Relaxed structures from a DFT study of these cases:
- interstitial H in Mo3Al (Pm-3n)
- a neutral Al vacancy in Mo3Al (Pm-3n)
- H trapped at a vacancy of Al in Mo3Al (Pm-3n)
- a neutral Mo vacancy in Mo3Al (Pm-3n)
- H trapped at a vacancy of Mo in Mo3Al (Pm-3n)
- H migration by the interstitial mechanism in Mo3Al (Pm-3n)

They can include metastable forms, forms that only their symmetry keeps from distorting, and reference structures, such as a clean host or a free molecule. Many lattices were held, and may come from another functional. Learned potentials proposed many of the starting structures, and made any amorphous part.

A supercell (32 Al, 1 H and 96 Mo atoms), relaxed in r2SCAN:
129
Lattice="9.9002 0 9.9002 0 9.9002 9.9002 -9.9002 -9.9002 0" pbc="T T T"
Al -0.003 -0.002 -0.001
H -6.054 -6.055 1.105
Al -7.439 -7.439 2.489
Mo -6.187 -4.918 2.516
Mo -3.699 -4.944 2.488
Al -2.474 -2.471 2.477
Mo -1.238 0.001 2.474
Mo 1.237 -0.004 2.475
Mo -4.943 -7.43 3.723
Mo -4.951 -2.477 3.713
Mo 0.001 -2.476 3.713
Mo -0.003 2.475 3.713
Mo -2.473 -3.713 4.95
Mo 2.475 -1.238 4.95
Al -4.949 -0.002 4.948
Al 0.001 0 4.95
Mo -2.474 1.237 4.949
Mo -7.428 -6.189 4.957
Mo -2.471 -6.188 4.954
Al -4.944 -4.952 4.965
Al 0.003 -4.95 4.952
Mo -7.425 -3.712 4.95
Mo -2.474 -1.238 4.952
Mo 2.477 1.237 4.953
Al -0.001 4.95 4.953
Mo -4.95 -7.428 6.192
Mo -4.95 -2.474 6.188
Mo -0.001 -2.474 6.187
Mo 0.001 2.475 6.188
Al -2.475 -7.426 7.427
Mo -6.188 -4.951 7.427
Mo -3.711 -4.951 7.429
Mo 1.237 -4.952 7.427
Mo -1.237 -4.95 7.424
Al -7.426 -2.478 7.425
Al -2.475 -2.476 7.426
Al 2.474 -2.474 7.421
Mo -6.188 -0.004 7.421
Mo -3.712 -0.001 7.424
Mo -1.237 -0.002 7.424
Mo 1.238 0 7.426
Mo 3.713 0 7.425
Mo 6.188 -0.001 7.426
Al -2.471 2.473 7.424
Al 2.475 2.474 7.428
Mo -1.237 4.949 7.426
Mo 1.238 4.948 7.426
Mo -4.943 2.462 8.65
Mo 0 -7.426 8.662
Mo -4.95 -2.479 8.662
Mo 0.001 -2.474 8.662
Mo 4.949 -2.467 8.661
Mo 0 2.475 8.662
Mo 4.951 2.474 8.664
Mo 0.001 7.424 8.663
Mo -2.477 -6.188 9.902
Mo 2.434 -6.188 9.868
Al -0.014 -4.945 9.902
Mo -2.478 -3.712 9.9
Mo 2.463 -3.7 9.893
Mo -7.428 -1.242 9.9
Mo -2.474 -1.238 9.9
Mo 2.474 -1.234 9.898
Mo 7.424 -1.237 9.901
Al -4.951 -0.015 9.895
Al -0.001 0.002 9.9
Al 4.95 0.004 9.901
Mo -7.428 1.226 9.893
Mo -2.476 1.237 9.901
Mo 2.475 1.238 9.9
Mo 7.426 1.237 9.901
Mo -2.47 3.714 9.899
Mo 2.476 3.712 9.901
Al 0.005 4.949 9.901
Al 4.949 4.949 9.901
Mo -2.466 6.189 9.901
Mo 2.476 6.186 9.9
Mo -0.006 -7.427 11.139
Mo -4.951 -2.477 11.138
Mo -0.004 -2.471 11.138
Mo 4.952 -2.47 11.136
Mo -4.918 2.434 11.137
Mo 0.001 2.475 11.138
Mo 4.949 2.476 11.138
Mo 0 7.425 11.138
Mo -1.241 -4.95 12.378
Mo 1.227 -4.944 12.38
Al -2.477 -2.476 12.376
Al 2.47 -2.466 12.375
Mo -6.189 -0.006 12.377
Mo -3.712 -0.002 12.376
Mo -1.237 -0.001 12.376
Mo 1.237 0.001 12.375
Mo 3.712 0.001 12.374
Mo 6.188 -0.001 12.375
Al -2.466 2.475 12.381
Al 2.475 2.475 12.375
Al 7.423 2.474 12.376
Mo 1.239 4.949 12.377
Mo 3.712 4.949 12.375
Mo 6.186 4.949 12.375
Mo -1.233 4.952 12.377
Al 2.475 7.422 12.375
Mo -0.001 -2.476 13.613
Mo 0.002 2.475 13.614
Mo 4.95 2.473 13.612
Mo 4.949 7.425 13.613
Al 0 0 14.85
Mo 2.476 1.236 14.848
Mo 2.476 3.712 14.85
Mo 7.425 3.712 14.85
Al 4.95 4.949 14.846
Mo 7.426 6.187 14.85
Mo -2.474 -1.238 14.851
Mo 2.474 -1.238 14.852
Mo -2.474 1.237 14.852
Mo 2.476 6.187 14.85
Al 4.951 9.897 14.852
Mo -0.001 -2.474 16.088
Mo -0.002 2.474 16.088
Mo 4.952 2.474 16.084
Mo 4.95 7.424 16.087
Mo -1.238 -0.001 17.324
Mo 1.237 -0.003 17.326
Al 2.476 2.469 17.316
Mo 6.19 4.948 17.318
Mo 3.715 4.952 17.32
Al 7.425 7.424 17.326
Al 4.981 4.98 19.77

A supercell (32 Al, 1 H and 96 Mo atoms), relaxed in r2SCAN:
129
Lattice="9.9002 0 9.9002 0 9.9002 9.9002 -9.9002 -9.9002 0" pbc="T T T"
H -6.349 -6.349 1.399
Al -7.459 -7.46 2.51
Mo -6.189 -4.911 2.506
Mo -3.703 -4.948 2.481
Al -2.474 -2.473 2.476
Mo -1.239 0 2.474
Mo 1.235 -0.011 2.475
Mo -4.937 -7.434 3.726
Mo -4.949 -2.475 3.714
Mo 0 -2.477 3.713
Mo -0.01 2.475 3.715
Mo -7.423 -3.713 4.949
Mo 2.475 -1.24 4.95
Al -4.95 -0.001 4.948
Mo -2.476 1.236 4.95
Mo -7.428 -6.191 4.956
Mo -2.472 -6.188 4.955
Al -4.945 -4.952 4.959
Mo -2.473 -3.713 4.951
Mo -2.475 -1.238 4.952
Al 0 -0.001 4.951
Mo 2.477 1.234 4.96
Al -0.002 4.951 4.955
Mo -4.949 -7.428 6.192
Mo -4.95 -2.474 6.188
Mo -0.002 -2.475 6.188
Mo 0 2.475 6.189
Al -2.474 -7.426 7.428
Mo -6.187 -4.951 7.426
Mo -3.712 -4.951 7.428
Mo 1.236 -4.951 7.425
Mo -1.238 -4.95 7.424
Al -7.426 -2.478 7.424
Al -2.476 -2.476 7.426
Al 2.474 -2.475 7.423
Mo -6.187 -0.005 7.421
Mo -3.712 -0.001 7.424
Mo -1.237 -0.002 7.425
Mo 1.237 -0.001 7.427
Mo 3.713 0 7.426
Mo 6.188 -0.001 7.427
Al -2.473 2.473 7.424
Al 2.475 2.475 7.431
Mo -1.237 4.949 7.426
Mo 1.238 4.948 7.426
Mo 0.002 -7.425 8.663
Mo -4.95 -2.478 8.662
Mo 0 -2.475 8.663
Mo 4.95 -2.473 8.663
Mo -4.947 2.468 8.653
Mo 0 2.476 8.663
Mo 4.952 2.475 8.665
Mo 0 7.424 8.663
Mo -2.476 -6.188 9.901
Mo 2.444 -6.189 9.861
Al -0.008 -4.946 9.901
Mo -2.477 -3.713 9.901
Mo 2.47 -3.703 9.896
Mo -7.428 -1.242 9.899
Mo -2.474 -1.238 9.9
Mo 2.475 -1.234 9.898
Mo 7.424 -1.238 9.901
Al -4.951 -0.009 9.895
Al 0 0.001 9.9
Al 4.95 0.002 9.9
Al 9.896 -0.002 9.899
Mo -7.433 1.223 9.887
Mo -2.474 1.236 9.9
Mo 2.476 1.238 9.901
Mo 7.425 1.237 9.901
Mo -2.469 3.713 9.899
Mo 2.476 3.713 9.901
Al 0.003 4.95 9.901
Al 4.95 4.949 9.901
Mo -2.471 6.188 9.901
Mo 2.476 6.186 9.899
Mo -0.006 -7.428 11.141
Mo -4.951 -2.476 11.137
Mo -0.005 -2.472 11.138
Mo 4.952 -2.469 11.137
Mo -4.911 2.445 11.139
Mo 0.002 2.476 11.138
Mo 4.949 2.475 11.137
Mo 0 7.424 11.138
Mo -1.242 -4.949 12.377
Mo 1.224 -4.939 12.383
Al -2.478 -2.475 12.376
Al 2.47 -2.461 12.375
Mo -6.19 -0.006 12.377
Mo -3.712 0 12.375
Mo -1.237 -0.002 12.376
Mo 1.237 0.002 12.376
Mo 3.713 0.002 12.374
Mo 6.188 -0.001 12.375
Al -2.46 2.475 12.381
Al 2.476 2.475 12.375
Al 7.42 2.475 12.375
Mo 1.239 4.949 12.376
Mo 3.713 4.949 12.374
Mo 6.186 4.95 12.375
Mo -1.234 4.952 12.376
Al 2.476 7.419 12.375
Mo -0.001 -2.476 13.614
Mo 0.003 2.474 13.614
Mo 4.95 2.474 13.612
Mo 4.949 7.424 13.613
Mo 2.476 1.236 14.847
Mo 2.476 3.712 14.849
Al 4.95 4.949 14.848
Mo -2.474 -1.239 14.852
Mo 2.474 -1.238 14.852
Al 0 0 14.85
Mo -2.475 1.237 14.852
Mo 7.424 3.712 14.85
Al 0.002 4.949 14.851
Mo 2.476 6.187 14.85
Mo 7.425 6.187 14.85
Al 4.952 9.895 14.852
Mo -0.002 -2.474 16.088
Mo -0.002 2.474 16.088
Mo 4.952 2.474 16.084
Mo 4.95 7.424 16.088
Mo -1.238 -0.001 17.324
Mo 1.237 -0.002 17.326
Al 2.476 2.469 17.311
Mo 6.188 4.948 17.323
Mo 3.713 4.952 17.319
Al 7.425 7.424 17.326
Al 4.964 4.963 19.787

A supercell (32 Al, 1 H and 96 Mo atoms), relaxed in r2SCAN:
129
Lattice="9.9002 0 9.9002 0 9.9002 9.9002 -9.9002 -9.9002 0" pbc="T T T"
Al -7.425 -7.428 2.476
Mo -6.144 -4.95 2.528
Mo -3.692 -4.95 2.48
Al -2.472 -2.473 2.476
Mo -1.238 0.001 2.473
Mo 1.237 0.002 2.473
Mo -4.947 -7.424 3.715
Mo -4.948 -2.477 3.715
Mo 0.001 -2.474 3.711
Mo -0.003 2.477 3.715
Al -4.95 -9.9 4.947
Mo 2.475 -1.233 4.943
Al 0 0.001 4.948
Mo -2.475 1.237 4.95
Mo 2.475 1.241 4.949
Mo -7.426 -6.186 4.955
Mo -2.468 -6.188 4.952
Al -4.937 -4.95 4.971
Mo -7.425 -3.714 4.955
Mo -2.468 -3.712 4.951
Mo -2.475 -1.237 4.95
Al -0.014 4.95 4.972
Mo -4.948 -7.426 6.189
Mo -4.947 -2.473 6.189
Mo -0.001 -2.472 6.185
Mo -0.004 2.474 6.189
Al -2.475 -7.425 7.426
Mo -3.708 -4.95 7.431
Mo 1.239 -4.951 7.419
Mo -6.186 -4.95 7.427
Mo -1.234 -4.95 7.424
Al -7.425 -2.481 7.424
Al -2.474 -2.475 7.426
Al 2.475 -2.461 7.402
Mo -6.187 -0.007 7.421
Mo -3.712 -0.001 7.424
Mo -1.238 0.001 7.423
Mo 1.237 0.007 7.423
Mo 3.713 0.008 7.422
Mo 6.188 0 7.424
Al -2.476 2.475 7.426
Al 2.475 2.481 7.424
Mo 1.235 4.95 7.428
Mo -1.242 4.95 7.43
Mo 0.002 -7.428 8.659
Mo -4.949 -2.477 8.662
Mo 0.003 -2.473 8.659
Mo 4.948 -2.473 8.659
Mo -4.952 2.472 8.659
Mo -0.001 2.476 8.663
Mo 4.951 2.476 8.663
Mo -0.001 7.423 8.663
Mo 2.475 -6.232 9.845
Mo 2.476 -3.668 9.844
Mo -2.473 -6.188 9.901
Al -0.002 -4.95 9.898
Mo -2.473 -3.713 9.901
Mo -7.426 -1.245 9.897
Mo -2.475 -1.237 9.9
Mo 2.474 -1.217 9.894
Mo 7.423 -1.237 9.9
Al -4.948 -0.003 9.898
Al -0.002 0.004 9.898
Al 4.952 0.003 9.898
Mo -7.425 1.217 9.893
Mo -2.476 1.237 9.899
Mo 2.475 1.245 9.896
Mo 7.426 1.237 9.899
Mo -2.478 3.712 9.902
Mo 2.474 3.715 9.901
Al -4.947 4.95 9.897
Al 4.952 4.95 9.901
Al -0.002 4.95 9.901
Mo -2.477 6.188 9.901
Mo 2.475 6.186 9.901
Al -0.003 9.897 9.898
Mo -0.005 -7.43 11.137
H 2.472 -4.948 11.137
Mo -4.951 -2.475 11.137
Mo -0.006 -2.47 11.137
Mo 4.955 -2.47 11.137
Mo -4.946 2.471 11.137
Mo 0 2.476 11.137
Mo 4.949 2.475 11.137
Mo 0 7.425 11.137
Mo 1.192 -4.951 12.43
Mo -1.259 -4.949 12.38
Al -2.479 -2.473 12.376
Al 2.475 -2.472 12.376
Mo -6.188 0.003 12.372
Mo -3.713 0.001 12.374
Mo -1.238 -0.001 12.374
Mo 1.237 -0.002 12.373
Mo 3.713 -0.002 12.373
Mo 6.188 -0.001 12.375
Al -2.472 2.473 12.376
Al 2.475 2.473 12.373
Al 7.422 2.473 12.376
Mo 1.239 4.95 12.373
Mo 6.179 4.95 12.378
Mo -1.23 4.95 12.377
Mo 3.71 4.95 12.372
Al 2.475 7.427 12.373
Mo -0.003 -2.478 13.615
Mo 0.002 2.474 13.611
Mo 4.949 2.473 13.611
Mo 4.949 7.426 13.611
Mo 2.475 -1.241 14.85
Al 0 -0.001 14.848
Al 4.95 -0.001 14.848
Mo -2.475 1.237 14.85
Mo 2.475 1.233 14.843
Mo 2.474 3.71 14.846
Al 0.005 4.95 14.849
Al 4.944 4.95 14.849
Mo 2.475 6.19 14.846
Mo -2.476 -1.237 14.851
Mo 7.417 3.712 14.852
Mo 7.418 6.188 14.851
Mo -0.004 -2.474 16.089
Mo -0.002 2.472 16.085
Mo 4.951 2.472 16.085
Mo 4.951 7.429 16.085
Mo -1.238 0 17.324
Mo 1.237 -0.008 17.323
Al 2.475 2.461 17.303
Mo 6.184 4.95 17.325
Mo 3.711 4.95 17.319
Al 7.424 7.425 17.326

A supercell (32 Al, 1 H and 96 Mo atoms), relaxed in r2SCAN:
129
Lattice="9.9002 0 9.9002 0 9.9002 9.9002 -9.9002 -9.9002 0" pbc="T T T"
Al -7.469 -7.426 2.404
Mo -3.709 -4.951 2.475
Mo -6.187 -4.94 2.469
Al -2.476 -2.475 2.473
Mo -1.238 -0.001 2.474
Mo 1.238 -0.003 2.474
Mo -4.877 -7.425 3.699
Mo -4.95 -2.475 3.713
Mo -0.002 -2.479 3.712
Mo -0.014 2.474 3.715
H -6.627 -7.424 3.993
Mo -2.474 -6.187 4.948
Mo -2.475 -3.714 4.948
Mo -2.479 -1.24 4.95
Al -4.95 0 4.949
Al -0.01 -0.007 4.95
Mo -2.476 1.236 4.948
Mo -7.454 -6.146 4.997
Al -4.952 -4.95 4.951
Mo -7.429 -3.693 4.95
Mo 2.471 -1.257 4.951
Al 4.949 -0.001 4.952
Mo 2.449 1.196 4.996
Mo -4.945 -7.426 6.208
Mo -4.952 -2.475 6.187
Mo -0.002 -2.48 6.187
Mo -0.002 2.475 6.188
Al -2.471 -7.426 7.424
Mo -1.238 -4.95 7.425
Mo 1.236 -4.952 7.424
Mo -6.188 -4.945 7.428
Mo -3.714 -4.95 7.426
Al -7.427 -2.471 7.428
Al -2.476 -2.475 7.424
Al 2.473 -2.479 7.428
Mo -6.188 0.001 7.423
Mo -3.714 -0.001 7.424
Mo -1.238 -0.002 7.426
Mo 1.234 -0.004 7.425
Mo 3.712 -0.006 7.428
Mo 6.187 -0.002 7.426
Al -2.475 2.475 7.42
Al 2.474 2.475 7.444
Mo -1.239 4.952 7.426
Mo 1.234 4.953 7.425
Mo 0.001 -7.426 8.661
Mo -4.95 -2.474 8.663
Mo -0.001 -2.477 8.662
Mo 4.95 -2.478 8.663
Mo -4.949 2.475 8.659
Mo -0.002 2.474 8.663
Mo 4.954 2.475 8.67
Mo -0.001 7.426 8.662
Mo -2.478 -6.187 9.899
Mo 2.475 -6.186 9.887
Al -0.001 -4.951 9.899
Mo -2.476 -3.713 9.898
Mo 2.475 -3.714 9.901
Mo -7.426 -1.237 9.902
Mo -2.474 -1.238 9.899
Mo 2.475 -1.24 9.9
Mo 7.423 -1.238 9.899
Al -4.948 0.001 9.898
Al 0.002 -0.001 9.9
Al 4.95 -0.003 9.902
Al 9.899 0 9.899
Mo -7.425 1.235 9.887
Mo -2.472 1.236 9.893
Mo 2.477 1.235 9.899
Mo 7.423 1.237 9.899
Mo -2.473 3.713 9.894
Mo 2.476 3.715 9.9
Al -4.948 4.949 9.898
Al 0.002 4.951 9.9
Al 4.95 4.953 9.902
Mo -2.474 6.188 9.898
Mo 2.476 6.19 9.899
Mo -0.016 -7.425 11.134
Mo -4.952 -2.472 11.137
Mo -0.001 -2.475 11.137
Mo 4.949 -2.478 11.137
Mo -4.941 2.475 11.13
Mo 0.006 2.475 11.134
Mo 4.951 2.475 11.138
Mo -0.001 7.426 11.137
Mo -1.238 -4.949 12.375
Mo 1.238 -4.948 12.374
Al -2.476 -2.476 12.373
Al 2.473 -2.469 12.374
Mo -6.187 -0.011 12.368
Mo -3.709 0 12.374
Mo -1.235 -0.003 12.372
Mo 1.238 0 12.374
Mo 3.713 0 12.374
Mo 6.188 -0.002 12.375
Al -2.445 2.475 12.359
Al 2.477 2.475 12.371
Al 7.418 2.475 12.375
Mo 1.238 4.949 12.374
Mo 3.713 4.95 12.374
Mo -1.236 4.953 12.372
Mo 6.188 4.951 12.375
Al 2.473 7.419 12.373
Mo -0.002 -2.472 13.612
Mo 0.006 2.474 13.612
Mo 4.949 2.474 13.613
Mo 4.95 7.424 13.613
Mo -2.476 -1.236 14.849
Al -0.001 0.003 14.849
Mo -2.473 1.237 14.847
Mo 2.476 1.239 14.847
Mo 2.476 3.711 14.848
Mo 7.424 3.714 14.849
Al -0.001 4.947 14.849
Al 4.95 4.949 14.849
Mo 7.422 6.189 14.849
Mo 2.473 -1.23 14.852
Al 9.89 4.957 14.85
Mo 2.474 6.179 14.851
Mo -0.002 -2.471 16.088
Mo -0.001 2.475 16.087
Mo 4.95 2.475 16.085
Mo 4.948 7.425 16.087
Mo -1.238 0 17.325
Mo 1.236 0.001 17.324
Al 2.475 2.475 17.316
Mo 3.713 4.949 17.324
Mo 6.186 4.95 17.324
Al 7.424 7.425 17.324

A supercell (31 Al, 1 H and 96 Mo atoms), relaxed in r2SCAN:
128
Lattice="9.9002 0 9.9002 0 9.9002 9.9002 -9.9002 -9.9002 0" pbc="T T T"
Al -4.949 -4.949 0
Mo -1.241 0.006 2.443
Mo 1.22 -0.003 2.432
Al -7.429 -7.434 2.474
Mo -6.189 -4.954 2.474
Mo -3.713 -4.949 2.476
Al -2.467 -2.475 2.472
Mo -4.953 -7.425 3.712
Mo -4.947 -2.475 3.712
Mo 0.001 -2.479 3.708
Mo 0.001 2.477 3.705
Mo -7.426 -6.188 4.949
Mo -2.476 -3.712 4.948
Mo -2.475 -1.237 4.948
Al 0.002 -0.001 4.922
Mo -2.472 1.236 4.946
Al -0.001 4.948 4.949
Mo -2.476 -6.187 4.952
Al -4.951 -4.95 4.95
Al -0.001 -4.951 4.951
Mo -7.426 -3.712 4.953
Mo 2.473 -1.236 4.952
Al -4.952 0 4.952
Al 4.95 0 4.951
Mo 2.475 1.238 4.952
Mo -4.95 -7.425 6.188
Mo -4.953 -2.475 6.188
Mo 0 -2.472 6.187
Mo -0.002 2.471 6.186
Al -2.474 -7.428 7.427
Mo -3.714 -4.952 7.425
Mo -1.237 -4.951 7.425
Mo -6.189 -4.948 7.425
Mo 1.236 -4.95 7.426
Al -7.427 -2.472 7.434
Al -2.475 -2.476 7.424
Al 2.476 -2.475 7.426
Mo -6.196 -0.001 7.423
Mo -3.715 0 7.43
Mo -1.237 0 7.42
Mo 1.236 -0.001 7.422
Mo 3.715 0.001 7.429
Mo 6.195 0 7.419
Al -2.476 2.475 7.425
Al 2.474 2.476 7.426
Mo -1.237 4.954 7.428
Mo 1.236 4.952 7.427
Mo -0.003 -7.475 8.675
Mo -4.948 -2.475 8.662
Mo 0 -2.48 8.665
Mo 4.953 -2.473 8.665
Mo -4.954 2.472 8.664
Mo 0 2.479 8.664
Mo 4.951 2.474 8.664
Mo -0.008 7.456 8.662
Mo -2.482 -6.196 9.9
Mo 2.48 -6.191 9.903
Al -0.001 -4.987 9.899
Mo -2.471 -3.715 9.899
Mo 2.47 -3.714 9.9
Mo -7.468 -1.222 9.903
Mo -2.48 -1.237 9.9
Mo 2.48 -1.236 9.902
Mo 7.465 -1.224 9.899
Al -4.979 -0.002 9.901
Al 0 -0.001 9.901
Al 4.986 0.002 9.899
Mo -7.455 1.24 9.892
Mo -2.48 1.236 9.9
Mo 2.48 1.236 9.901
Mo 7.473 1.226 9.898
Mo -2.472 3.715 9.9
Mo 2.471 3.713 9.902
Al 4.95 4.949 9.9
Al 0 4.978 9.903
Mo -2.478 6.196 9.901
Mo 2.479 6.192 9.902
H 0.687 9.212 10.588
Mo -0.002 -7.466 11.124
Mo -4.949 -2.474 11.135
Mo 0 -2.481 11.136
Mo 4.952 -2.473 11.138
Mo -4.954 2.474 11.136
Mo -0.001 2.479 11.138
Mo 4.948 2.475 11.137
Mo 0.004 7.466 11.123
Mo -1.236 -4.953 12.372
Mo 1.237 -4.954 12.374
Al -2.475 -2.477 12.375
Al 2.477 -2.478 12.377
Mo -6.192 -0.002 12.379
Mo -3.714 -0.001 12.373
Mo -1.236 -0.001 12.381
Mo 1.235 -0.002 12.382
Mo 3.713 0 12.371
Mo 6.19 -0.002 12.381
Al -2.477 2.474 12.376
Al 2.474 2.474 12.378
Al 7.425 2.474 12.371
Mo -1.239 4.948 12.375
Mo 1.235 4.948 12.376
Mo 3.712 4.949 12.376
Mo 6.188 4.948 12.376
Al 2.482 7.419 12.383
Mo -0.001 -2.471 13.614
Mo -0.002 2.47 13.616
Mo 4.951 2.474 13.613
Mo 4.951 7.425 13.613
Mo 7.424 3.712 14.85
Mo -2.476 -1.236 14.85
Mo 2.472 -1.237 14.854
Al -0.003 0 14.888
Mo -2.475 1.236 14.851
Mo 2.472 1.236 14.853
Mo 2.474 3.712 14.853
Al 4.95 4.95 14.851
Mo 2.475 6.187 14.851
Mo 7.425 6.188 14.852
Mo 0.001 -2.481 16.091
Mo -0.001 2.481 16.096
Mo 4.948 2.476 16.088
Mo 4.95 7.426 16.088
Al 2.47 2.474 17.327
Mo 3.712 4.949 17.326
Mo 6.188 4.951 17.326
Al 7.425 7.429 17.326
Mo -1.226 0.003 17.375
Mo 1.223 0.001 17.367

A supercell (31 Al, 1 H and 96 Mo atoms), relaxed in r2SCAN:
128
Lattice="9.9002 0 9.9002 0 9.9002 9.9002 -9.9002 -9.9002 0" pbc="T T T"
Al -4.949 -4.949 -0.001
H -0.009 -0.526 1.003
Mo -1.247 -0.001 2.446
Mo 1.244 0 2.444
Al -7.425 -7.433 2.471
Mo -6.188 -4.953 2.474
Mo -3.713 -4.949 2.475
Al -2.474 -2.476 2.475
Mo -4.95 -7.425 3.712
Mo -4.95 -2.475 3.713
Mo 0 -2.478 3.71
Mo 0 2.475 3.703
Mo -7.425 -6.189 4.947
Al 0 -4.952 4.95
Mo -2.476 -3.712 4.949
Mo -2.477 -1.235 4.949
Mo 2.474 -1.235 4.948
Al -0.001 -0.001 4.928
Mo -2.475 1.237 4.948
Mo 2.475 1.237 4.948
Al 0 4.948 4.947
Mo -2.476 -6.187 4.952
Al -4.951 -4.95 4.95
Mo -7.426 -3.712 4.952
Al 4.952 0 4.951
Mo -4.949 -7.425 6.188
Mo -4.954 -2.474 6.188
Mo -0.001 -2.473 6.187
Mo 0 2.471 6.184
Al -2.472 -7.426 7.427
Mo -3.714 -4.951 7.426
Mo -6.189 -4.948 7.425
Mo -1.237 -4.949 7.424
Mo 1.236 -4.95 7.425
Al -7.429 -2.471 7.429
Al -2.478 -2.475 7.425
Al 2.477 -2.475 7.425
Mo -6.195 0.001 7.42
Mo -3.716 0.001 7.43
Mo -1.238 0 7.421
Mo 1.237 -0.001 7.421
Mo 3.716 0.001 7.429
Mo 6.194 0 7.42
Al -2.476 2.476 7.426
Al 2.475 2.476 7.425
Mo -1.237 4.953 7.425
Mo 1.236 4.952 7.426
Mo 0 -7.476 8.678
Mo -4.954 -2.472 8.665
Mo 0 -2.48 8.664
Mo 4.954 -2.472 8.665
Mo -4.951 2.474 8.664
Mo 0 2.478 8.664
Mo 4.952 2.473 8.665
Mo 0 7.452 8.668
Mo -2.482 -6.194 9.902
Mo 2.482 -6.194 9.902
Al 0 -4.986 9.897
Mo -2.472 -3.715 9.899
Mo 2.471 -3.715 9.899
Mo -7.466 -1.221 9.901
Mo -2.48 -1.236 9.901
Mo 2.479 -1.236 9.901
Mo 7.466 -1.221 9.901
Al -4.983 0.002 9.899
Al 0 -0.001 9.9
Al 4.983 0.001 9.899
Mo -7.464 1.229 9.893
Mo -2.479 1.236 9.9
Mo 2.48 1.236 9.9
Mo 7.464 1.23 9.893
Mo -2.472 3.715 9.9
Mo 2.471 3.715 9.9
Al 0 4.972 9.9
Al 4.949 4.951 9.9
Mo -2.478 6.197 9.902
Mo 2.477 6.197 9.902
Mo -0.001 -7.462 11.125
Mo -4.951 -2.472 11.137
Mo 0 -2.481 11.136
Mo 4.95 -2.473 11.137
Mo -4.949 2.476 11.136
Mo 0 2.478 11.137
Mo 4.948 2.476 11.136
Mo 0 7.467 11.115
Mo -1.237 -4.956 12.371
Mo 1.236 -4.956 12.371
Al -2.475 -2.479 12.376
Al 2.475 -2.479 12.376
Mo -6.183 -0.002 12.379
Mo -3.71 0 12.371
Mo -1.235 -0.001 12.382
Mo 1.235 -0.002 12.382
Mo 3.71 0 12.371
Mo 6.182 -0.002 12.38
Al -2.474 2.475 12.376
Al 2.474 2.476 12.376
Al 7.425 2.468 12.372
Mo 1.237 4.95 12.374
Mo 6.187 4.947 12.375
Mo -1.237 4.951 12.373
Mo 3.713 4.953 12.375
Al 2.473 7.424 12.375
Mo 0 -2.471 13.615
Mo 0 2.471 13.616
Mo 4.95 2.475 13.612
Mo 4.949 7.425 13.613
Mo 7.424 3.712 14.848
Mo 2.476 6.189 14.849
Mo -2.474 -1.237 14.852
Mo 2.472 -1.237 14.852
Al 0 0 14.892
Al 4.947 0 14.852
Mo -2.472 1.236 14.853
Mo 2.472 1.237 14.853
Mo 2.475 3.713 14.853
Al 4.95 4.951 14.85
Mo 7.425 6.188 14.852
Mo 0 -2.481 16.092
Mo 0 2.481 16.097
Mo 4.948 2.476 16.087
Mo 4.952 7.426 16.088
Al 2.472 2.474 17.327
Mo 3.713 4.95 17.325
Mo 6.188 4.952 17.325
Al 7.427 7.429 17.329
Mo -1.226 0.001 17.377
Mo 1.225 0 17.377
